Relaxed structures from a DFT study of one Ni atom on free-standing monolayer 1H-MoSe2 with a vacancy of one Mo and all its six Se neighbours

They can include metastable forms and reference structures, such as a clean host or a free molecule. Learned potentials proposed many of the starting structures, and made any amorphous part.

A slab (Mo26NiSe48), relaxed in r2SCAN+rVV10:
75
Lattice="14.8664 8.5831 0 -14.8664 8.5831 0 0 0 17" pbc="T T F"
Se -3.41 13.357 6.736
Se -8.285 4.786 6.833
Se -4.963 4.781 6.807
Se -1.602 4.78 6.784
Se 8.171 4.76 6.846
Se -10.108 7.643 6.824
Se 10.063 7.584 6.812
Se -6.712 7.657 6.84
Se -5.046 10.498 6.833
Se 4.925 10.528 6.831
Se 8.289 10.495 6.799
Se 3.265 13.455 6.76
Se 4.852 4.745 6.883
Se 1.575 4.758 6.86
Se 6.628 7.649 6.856
Se -3.335 7.662 6.851
Se -0.019 7.691 6.87
Se 3.268 7.662 6.871
Se -8.427 10.499 6.865
Se -1.661 10.583 6.852
Se 1.577 10.604 6.853
Se -0.034 13.668 6.877
Se 2.952 1.758 6.988
Se 11.843 10.298 7.27
Mo -4.936 2.883 8.401
Mo 4.794 2.839 8.538
Mo -1.365 3.12 8.536
Mo -6.631 5.738 8.483
Mo -3.303 5.71 8.48
Mo 3.229 5.739 8.537
Mo 6.548 5.727 8.51
Mo 9.861 5.695 8.5
Mo -0.024 5.774 8.546
Mo 11.8 8.019 8.499
Mo -11.776 8.269 8.54
Mo -8.4 8.588 8.501
Mo -5.035 8.597 8.489
Mo 4.953 8.625 8.497
Mo 8.355 8.61 8.47
Mo -1.682 8.653 8.504
Mo 1.621 8.675 8.514
Mo -6.711 11.436 8.501
Mo -3.374 11.468 8.476
Mo 3.264 11.529 8.474
Mo 6.61 11.452 8.476
Mo -0.048 11.627 8.49
Mo 4.901 14.327 8.485
Mo -1.981 14.396 8.452
Mo 1.828 14.544 8.459
Mo 1.362 3.023 8.607
Se -0.138 1.049 8.985
Ni -0.144 16.012 9.055
Se -4.951 4.731 10.107
Se -6.698 7.642 10.141
Se -3.353 7.65 10.127
Se 6.65 7.677 10.129
Se -5.027 10.499 10.143
Se 4.931 10.547 10.132
Se 8.346 10.513 10.1
Se -1.677 10.605 10.133
Se 1.591 10.639 10.136
Se 6.585 13.36 10.128
Se -0.063 13.84 10.139
Se 3.036 1.772 10.151
Se 4.881 4.76 10.175
Se 8.185 4.761 10.16
Se -10.07 7.616 10.185
Se 10.074 7.639 10.169
Se -0.03 7.726 10.177
Se 3.285 7.696 10.16
Se -8.392 10.488 10.16
Se -3.375 13.359 10.189
Se 3.233 13.448 10.155
Se -1.674 4.787 10.251
Se 1.588 4.815 10.264

A slab (Mo26NiSe48), relaxed in r2SCAN+rVV10:
75
Lattice="14.8664 8.5831 0 -14.8664 8.5831 0 0 0 17" pbc="T T F"
Se -1.604 4.693 6.797
Se -4.988 4.78 6.794
Se 1.547 4.779 6.814
Se 8.187 4.777 6.844
Se -3.336 7.628 6.847
Se 10 7.623 6.797
Se -10.046 7.674 6.806
Se -6.681 7.662 6.833
Se -0.045 7.685 6.844
Se 3.246 7.663 6.843
Se 6.591 7.656 6.847
Se -8.387 10.505 6.842
Se -5.015 10.521 6.843
Se 4.889 10.535 6.833
Se 8.232 10.51 6.794
Se 1.574 10.591 6.843
Se -3.367 13.434 6.813
Se 3.196 13.443 6.806
Se 6.538 13.389 6.841
Se 2.966 1.838 6.857
Se 4.86 4.745 6.851
Se -1.681 10.582 6.851
Se -0.11 13.675 6.856
Se 11.781 10.363 7.202
Ni 0.898 16.646 8.065
Mo -4.997 2.884 8.394
Mo 4.798 2.829 8.494
Mo -1.241 2.988 8.528
Mo 1.314 2.985 8.486
Mo -6.645 5.747 8.479
Mo -3.316 5.665 8.471
Mo 3.221 5.736 8.493
Mo 6.539 5.73 8.494
Mo 9.849 5.739 8.513
Mo -0.047 5.765 8.513
Mo 11.659 8.16 8.528
Mo -11.692 8.484 8.464
Mo -8.36 8.599 8.493
Mo -5.012 8.598 8.488
Mo -1.695 8.636 8.494
Mo 4.913 8.622 8.488
Mo 8.302 8.62 8.471
Mo 1.597 8.656 8.496
Mo -6.7 11.452 8.496
Mo -3.358 11.506 8.493
Mo 3.238 11.521 8.493
Mo 6.565 11.461 8.479
Mo -0.053 11.594 8.494
Mo 4.852 14.363 8.486
Mo -1.929 14.533 8.486
Mo 1.671 14.464 8.464
Se -0.858 0.496 9.028
Se 2.982 1.832 10.103
Se -4.97 4.723 10.104
Se 4.86 4.751 10.135
Se -6.676 7.65 10.139
Se -3.345 7.61 10.122
Se 3.252 7.665 10.142
Se 6.602 7.672 10.122
Se -8.39 10.5 10.142
Se -5.014 10.515 10.142
Se 4.902 10.537 10.14
Se 8.29 10.523 10.104
Se -1.686 10.579 10.135
Se 1.577 10.596 10.142
Se 6.543 13.387 10.118
Se -0.097 13.665 10.103
Se -1.647 4.691 10.206
Se 1.557 4.767 10.18
Se 8.173 4.772 10.157
Se -10.059 7.667 10.169
Se -0.048 7.7 10.157
Se 9.98 7.661 10.206
Se -3.352 13.432 10.18
Se 3.196 13.459 10.169

A slab (Mo26NiSe48), relaxed in r2SCAN+rVV10:
75
Lattice="14.8664 8.5831 0 -14.8664 8.5831 0 0 0 17" pbc="T T F"
Se -8.252 4.777 6.847
Se 8.25 4.777 6.847
Se -10.034 7.654 6.848
Se 10.032 7.654 6.848
Se -3.26 13.449 6.841
Se 3.258 13.449 6.841
Se -1.594 4.623 6.853
Se 1.592 4.623 6.852
Se -4.901 4.711 6.857
Se 4.899 4.711 6.857
Se -6.619 7.624 6.852
Se -3.276 7.617 6.858
Se -0.001 7.62 6.854
Se 3.274 7.617 6.858
Se 6.617 7.624 6.852
Se -11.831 10.318 6.862
Se 11.829 10.318 6.862
Se -8.33 10.484 6.858
Se -4.955 10.508 6.853
Se 4.953 10.508 6.853
Se 8.328 10.484 6.858
Se -1.618 10.583 6.856
Se 1.616 10.583 6.856
Se -0.001 13.767 6.885
Ni -0.001 0.633 8.501
Mo -1.406 2.714 8.5
Mo 1.404 2.714 8.5
Mo -4.833 2.792 8.5
Mo 4.831 2.792 8.5
Mo -6.582 5.699 8.5
Mo -3.258 5.67 8.5
Mo -0.001 5.666 8.5
Mo 3.256 5.67 8.5
Mo 6.58 5.7 8.5
Mo -9.928 5.753 8.5
Mo 9.926 5.753 8.5
Mo -11.774 8.382 8.5
Mo 11.772 8.382 8.5
Mo -8.304 8.578 8.5
Mo -4.951 8.583 8.5
Mo -1.629 8.626 8.5
Mo 1.627 8.626 8.5
Mo 4.949 8.583 8.5
Mo 8.302 8.578 8.5
Mo -6.635 11.45 8.5
Mo 6.633 11.45 8.5
Mo -3.289 11.494 8.5
Mo 3.287 11.494 8.5
Mo -0.001 11.63 8.5
Mo -1.789 14.589 8.5
Mo 1.787 14.589 8.5
Se -1.594 4.623 10.147
Se 1.592 4.623 10.147
Se -4.901 4.711 10.143
Se 4.899 4.711 10.143
Se -6.619 7.624 10.148
Se -3.276 7.617 10.142
Se -0.001 7.62 10.146
Se 3.274 7.617 10.142
Se 6.617 7.624 10.148
Se -11.831 10.318 10.138
Se 11.829 10.318 10.138
Se -8.33 10.484 10.142
Se -4.955 10.508 10.147
Se 4.953 10.508 10.147
Se 8.328 10.484 10.142
Se -1.618 10.583 10.144
Se 1.616 10.583 10.144
Se -0.001 13.767 10.115
Se -8.252 4.777 10.152
Se 8.25 4.777 10.152
Se -10.034 7.654 10.152
Se 10.032 7.654 10.152
Se -3.26 13.449 10.159
Se 3.258 13.449 10.159

A slab (Mo26NiSe48, net moment 2 μB), relaxed in r2SCAN+rVV10:
75
Lattice="14.8664 8.5831 0 -14.8664 8.5831 0 0 0 17" pbc="T T F"
Se -1.603 4.742 6.787
Se 1.599 4.7 6.831
Se 9.958 7.6 6.787
Se -3.272 13.431 6.831
Se -3.014 1.74 6.9
Se -4.901 4.697 6.875
Se 4.881 4.698 6.866
Se 8.22 4.745 6.851
Se -8.237 4.755 6.882
Se -9.995 7.606 6.852
Se -6.623 7.613 6.877
Se -3.295 7.647 6.861
Se 3.281 7.636 6.867
Se 6.596 7.612 6.861
Se 0.001 7.675 6.851
Se -11.898 10.28 6.933
Se -8.367 10.467 6.886
Se -4.973 10.506 6.867
Se 4.962 10.512 6.877
Se 8.348 10.479 6.875
Se -1.628 10.589 6.866
Se 1.618 10.595 6.886
Se 3.282 13.435 6.852
Se 0.014 13.747 6.933
Mo -4.789 2.764 8.491
Mo 4.79 2.789 8.517
Mo -1.354 2.923 8.467
Mo 1.326 2.897 8.509
Mo -9.916 5.724 8.536
Mo -6.568 5.689 8.527
Mo -3.257 5.697 8.493
Mo -0.007 5.727 8.494
Mo 3.259 5.691 8.509
Mo 6.561 5.686 8.507
Mo 9.903 5.725 8.494
Mo -11.67 8.296 8.533
Mo 11.658 8.294 8.467
Mo -8.309 8.555 8.529
Mo -4.961 8.587 8.518
Mo -1.644 8.641 8.507
Mo 1.637 8.634 8.514
Mo 4.949 8.585 8.518
Mo 8.304 8.555 8.493
Mo -6.659 11.431 8.514
Mo 6.656 11.426 8.527
Mo -3.3 11.498 8.508
Mo 3.302 11.501 8.529
Mo -0.02 11.623 8.517
Mo 1.847 14.541 8.533
Mo -1.846 14.569 8.509
Ni -0.925 0.535 8.962
Se 2.956 1.709 10.112
Se -4.866 4.682 10.145
Se 8.379 10.456 10.145
Se -0.003 13.751 10.112
Se -2.806 1.62 10.16
Se -8.227 4.749 10.182
Se -1.598 4.707 10.165
Se 1.579 4.704 10.181
Se 4.882 4.705 10.159
Se 8.231 4.758 10.156
Se -9.989 7.617 10.213
Se -6.611 7.616 10.173
Se -3.285 7.628 10.153
Se 3.279 7.627 10.162
Se 6.618 7.614 10.153
Se 9.991 7.613 10.165
Se -0.005 7.659 10.156
Se -8.364 10.478 10.155
Se -4.966 10.512 10.162
Se 4.965 10.5 10.173
Se -1.633 10.585 10.159
Se 1.61 10.587 10.155
Se -3.284 13.446 10.181
Se 3.275 13.425 10.213

A slab (Mo26NiSe48), relaxed in r2SCAN+rVV10:
75
Lattice="14.8664 8.5831 0 -14.8664 8.5831 0 0 0 17" pbc="T T F"
Se 1.594 4.866 6.736
Se -4.944 4.749 6.799
Se -1.536 4.668 6.812
Se -8.288 4.791 6.833
Se -10.02 7.62 6.761
Se -6.655 7.646 6.831
Se 9.926 7.589 6.783
Se -0.036 7.719 6.846
Se 3.252 7.713 6.833
Se 8.245 10.5 6.807
Se 4.879 10.576 6.839
Se 3.194 13.524 6.824
Se 3.012 1.787 6.877
Se 4.871 4.739 6.852
Se 8.197 4.763 6.87
Se -3.31 7.611 6.856
Se 6.564 7.649 6.851
Se -8.394 10.507 6.853
Se -5.002 10.514 6.87
Se -1.683 10.6 6.882
Se 1.561 10.641 6.865
Se -3.333 13.432 6.859
Se -0.046 13.739 6.987
Se -2.997 1.77 7.269
Mo 9.902 11.425 8.401
Mo 4.773 2.82 8.49
Mo -1.045 2.947 8.5
Mo 1.408 3.109 8.453
Mo -3.278 5.635 8.47
Mo -6.612 5.724 8.476
Mo 6.532 5.722 8.504
Mo 9.854 5.726 8.546
Mo -9.957 5.767 8.486
Mo -0.001 5.787 8.5
Mo 3.248 5.78 8.476
Mo 11.483 8.214 8.535
Mo -11.681 8.319 8.46
Mo -8.352 8.584 8.474
Mo -4.993 8.574 8.497
Mo -1.685 8.641 8.51
Mo 8.27 8.598 8.48
Mo 1.607 8.685 8.501
Mo 4.904 8.654 8.489
Mo -6.702 11.434 8.514
Mo -3.355 11.509 8.536
Mo 6.582 11.466 8.482
Mo -0.061 11.604 8.538
Mo 3.23 11.573 8.501
Mo 1.818 14.656 8.54
Mo -1.938 14.484 8.606
Se 13.889 8.187 8.984
Ni 0.928 0.71 9.055
Se 2.849 1.726 10.14
Se -4.932 4.691 10.1
Se 4.844 4.742 10.133
Se -8.277 4.792 10.128
Se -6.668 7.631 10.132
Se -3.323 7.577 10.129
Se 3.261 7.696 10.143
Se 6.565 7.671 10.127
Se -8.417 10.478 10.136
Se 8.294 10.514 10.107
Se 4.9 10.571 10.141
Se -1.578 4.631 10.17
Se 1.61 4.835 10.189
Se 8.161 4.755 10.177
Se -10.029 7.651 10.155
Se -0.03 7.707 10.16
Se -5.022 10.482 10.16
Se -1.681 10.568 10.175
Se 1.587 10.616 10.159
Se 3.237 13.505 10.185
Se -0.017 13.66 10.151
Se 9.885 7.648 10.25
Se -3.375 13.392 10.264

A slab (Mo26Se48), relaxed in r2SCAN+rVV10:
74
Lattice="14.8664 8.5831 0 -14.8664 8.5831 0 0 0 17" pbc="T T F"
Se -1.658 4.743 6.784
Se -5.001 4.793 6.811
Se -10.059 7.643 6.839
Se 10.037 7.642 6.816
Se 8.239 10.505 6.811
Se -3.359 13.444 6.822
Se 3.233 13.427 6.824
Se 1.511 4.694 6.851
Se 4.836 4.735 6.887
Se 8.188 4.795 6.881
Se 3.228 7.623 6.889
Se 6.593 7.645 6.878
Se -6.699 7.673 6.867
Se -3.354 7.667 6.87
Se -0.055 7.668 6.877
Se -8.409 10.516 6.891
Se -5.026 10.542 6.871
Se 4.889 10.508 6.864
Se -1.682 10.596 6.876
Se 1.561 10.584 6.882
Se 6.556 13.371 6.861
Se -0.053 13.738 6.915
Se 2.937 1.741 6.961
Se 11.719 10.388 7.062
Mo -4.978 2.891 8.406
Mo 4.77 2.836 8.535
Mo 1.199 2.914 8.527
Mo -1.398 3.005 8.479
Mo -6.648 5.745 8.507
Mo -3.341 5.696 8.485
Mo -0.081 5.728 8.533
Mo 3.18 5.678 8.534
Mo 6.527 5.727 8.529
Mo 9.875 5.773 8.529
Mo 11.763 8.223 8.481
Mo -11.719 8.312 8.526
Mo -8.385 8.596 8.525
Mo -5.029 8.623 8.517
Mo -1.7 8.647 8.52
Mo 1.584 8.638 8.529
Mo 4.911 8.598 8.52
Mo 8.322 8.625 8.487
Mo 6.574 11.447 8.504
Mo -6.701 11.468 8.53
Mo -3.356 11.517 8.516
Mo 3.242 11.505 8.518
Mo -0.061 11.619 8.515
Mo 4.884 14.332 8.517
Mo 1.809 14.522 8.507
Mo -1.931 14.577 8.482
Se -0.516 0.678 8.603
Se 2.943 1.751 10.102
Se -4.969 4.729 10.128
Se -3.36 7.635 10.146
Se 6.62 7.671 10.148
Se 8.311 10.519 10.121
Se -0.063 13.769 10.094
Se -1.713 4.682 10.212
Se 1.498 4.691 10.216
Se 4.84 4.74 10.18
Se 8.191 4.802 10.181
Se -10.057 7.635 10.209
Se 3.235 7.632 10.169
Se -6.688 7.656 10.165
Se -0.067 7.672 10.181
Se 10.076 7.727 10.181
Se -8.404 10.509 10.171
Se -5.015 10.538 10.174
Se 4.905 10.517 10.165
Se -1.683 10.6 10.161
Se 1.56 10.597 10.162
Se 3.226 13.433 10.203
Se 6.567 13.362 10.156
Se -3.327 13.469 10.193
